Relaxed surfaces of SrW6Br6Cl8 (R-3)

Miller indices refer to the conventional cell with roughly a = 9.6 Å, c = 24.3 Å. A slab's termination, or an adsorbate's site, needn't be the most stable one. Unless it was free, the lattice is the bulk crystal's, which may come from another functional.

A (01-12) slab (12 Br, 16 Cl, 2 Sr and 12 W atoms), relaxed in r2SCAN with the first 20 atoms held:
42
Lattice="9.7735 0 0 0 9.7693 0 0 0 30.7346" pbc="T T F"
W 8.845 8.21 12.264
W 8.285 0.982 12.353
Cl 2.856 0.595 12.837
Br 7.588 5.989 12.845
Br 6.135 2.31 13.034
Cl 1.076 7.377 13.505
W 0.56 0.054 13.666
Cl 0 2.492 13.682
Cl 7.994 9.287 14.359
Br 3.434 4.74 14.609
Br 1.453 0.123 16.125
Cl 6.667 5.346 16.376
Cl 4.887 2.372 17.053
W 4.326 4.81 17.069
Cl 3.81 7.256 17.229
Br 8.525 2.554 17.7
Cl 2.03 4.269 17.898
Br 7.073 8.644 17.89
W 6.375 3.881 18.381
W 5.815 6.423 18.471
Br 8.432 9.608 7.753
Cl 1.798 0.456 9.476
W 9.213 9.694 10.149
Cl 0.014 7.248 10.159
Cl 8.699 2.385 10.328
Br 3.68 7.414 10.838
Br 2.242 3.743 10.941
Cl 6.915 9.16 11.001
W 1.492 8.767 11.476
W 0.934 1.539 11.558
Sr 4.847 4.884 12.039
Sr 0.04 9.75 18.696
W 3.953 3.324 19.176
W 3.395 5.866 19.259
Cl 7.746 5.473 19.734
Br 2.644 1.121 19.793
Br 1.207 7.219 19.897
Cl 5.961 2.479 20.407
W 5.447 4.939 20.585
Cl 4.872 7.386 20.575
Cl 3.089 4.408 21.258
Br 6.228 5.026 22.981

A (10-14) slab (18 Br, 24 Cl, 3 Sr and 18 W atoms), relaxed in r2SCAN with the first 33 atoms held:
63
Lattice="9.7735 0 0 0 13.8188 0 0 0 32.7118" pbc="T T F"
W 1.489 13.379 12.462
Br 7.073 5.978 12.585
W 8.845 0.352 13.022
Br 3.639 12.698 13.79
Cl 1.076 1.594 13.854
Cl 4.887 8.68 13.854
Cl 3.81 5.318 13.973
Br 1.248 8.033 14.037
Cl 0 12.051 13.973
W 5.815 6.56 14.805
Br 7.588 0.934 15.243
W 3.398 7.352 15.365
Cl 7.743 7.836 15.752
Cl 6.667 4.466 15.883
Br 6.339 11.125 16.222
W 5.447 8.666 16.293
Sr 4.887 0.003 16.356
W 4.326 5.159 16.419
Br 3.434 2.7 16.49
Cl 3.107 9.359 16.828
Cl 2.03 5.989 16.959
W 6.375 6.472 17.347
Br 2.186 12.89 17.469
W 3.958 7.265 17.907
Cl 0 1.774 18.739
Br 8.525 5.792 18.675
Cl 5.963 8.506 18.739
Br 6.135 1.126 18.921
Cl 4.887 5.145 18.857
Cl 8.697 12.231 18.858
W 0.928 13.472 19.689
Br 2.701 7.847 20.127
W 8.285 0.446 20.25
Br 2.211 12.978 7.792
Cl 0.009 1.787 8.981
Br 6.233 1.066 9.121
Cl 8.7 12.227 9.089
W 0.938 13.475 9.911
W 8.278 0.446 10.475
Cl 2.855 0.955 10.895
Cl 1.786 11.36 11.006
Br 1.339 4.345 11.254
W 0.554 1.757 11.411
Br 8.336 9.545 11.477
W 9.217 12.069 11.523
Sr 9.693 6.917 11.668
Cl 7.989 2.452 11.966
Cl 6.925 12.877 12.081
Cl 2.849 0.947 20.631
Cl 1.785 11.373 20.746
Sr 0.081 6.907 21.043
W 0.556 1.755 21.189
Br 1.438 4.28 21.235
W 9.219 12.067 21.301
Br 8.434 9.48 21.458
Cl 7.988 2.465 21.706
Cl 6.919 12.87 21.817
W 1.495 13.378 22.237
W 8.835 0.349 22.801
Cl 1.074 1.598 23.623
Br 3.54 12.759 23.591
Cl 9.765 12.038 23.731
Br 7.562 0.847 24.92

A (01-15) slab (18 Br, 24 Cl, 3 Sr and 18 W atoms), relaxed in r2SCAN with the first 38 atoms held:
63
Lattice="9.7735 0 0 4.8867 16.2049 0 0 0 31.4641" pbc="T T F"
Cl 10.85 8.939 11.991
Br 11.959 15.583 12.332
W 8.285 12.482 12.388
Cl 12.63 11.925 12.66
Cl 4.887 2.898 13.066
W 10.334 11.083 13.179
Cl 7.994 10.302 13.577
Br 6.135 13.393 13.57
Sr 4.887 16.192 13.649
Br 8.525 2.787 13.729
Cl 6.667 5.878 13.722
W 4.326 5.097 14.12
Cl 9.773 13.281 14.233
Cl 2.03 4.255 14.639
W 6.375 3.698 14.911
Br 2.701 0.597 14.967
Cl 3.81 7.241 15.308
W 3.958 2.853 15.389
Br 11.226 10.097 15.433
Br 13.208 14.92 16.031
W 5.815 5.959 16.076
Cl 5.963 1.571 16.156
Br 7.073 8.215 16.497
W 3.398 5.114 16.553
Cl 7.743 4.557 16.825
Cl 4.887 11.735 17.231
W 5.447 3.714 17.344
Cl 3.107 2.934 17.743
Br 11.022 6.025 17.735
Sr 9.773 8.824 17.815
Br 8.525 11.624 17.894
Cl 6.667 14.714 17.887
W 4.326 13.934 18.285
Cl 4.887 5.913 18.399
Cl 11.804 13.091 18.804
Br 12.474 9.433 19.132
W 6.375 12.534 19.076
Cl 13.584 16.078 19.473
Br 8.45 13.437 7.741
Cl 9.801 10.259 8.904
Cl 11.586 13.231 9.565
Br 3.689 9.952 9.774
W 9.222 12.479 9.942
Cl 6.903 11.637 10.475
Br 7.438 8.048 10.732
W 11.267 11.067 10.754
W 8.844 10.234 11.213
Cl 8.694 14.616 11.159
Br 3.543 6.107 11.778
W 10.7 13.334 11.914
Sr 4.921 8.643 12.182
Br 6.211 2.787 19.523
W 3.966 11.705 19.574
W 5.829 14.808 20.241
Cl 5.98 10.386 20.3
Br 2.217 0.773 20.645
W 13.178 13.964 20.739
Cl 7.764 13.392 20.959
W 5.472 12.555 21.526
Cl 12.891 11.767 21.911
Br 11.139 14.948 21.859
Cl 4.919 14.754 22.558
Br 6.258 11.583 23.716
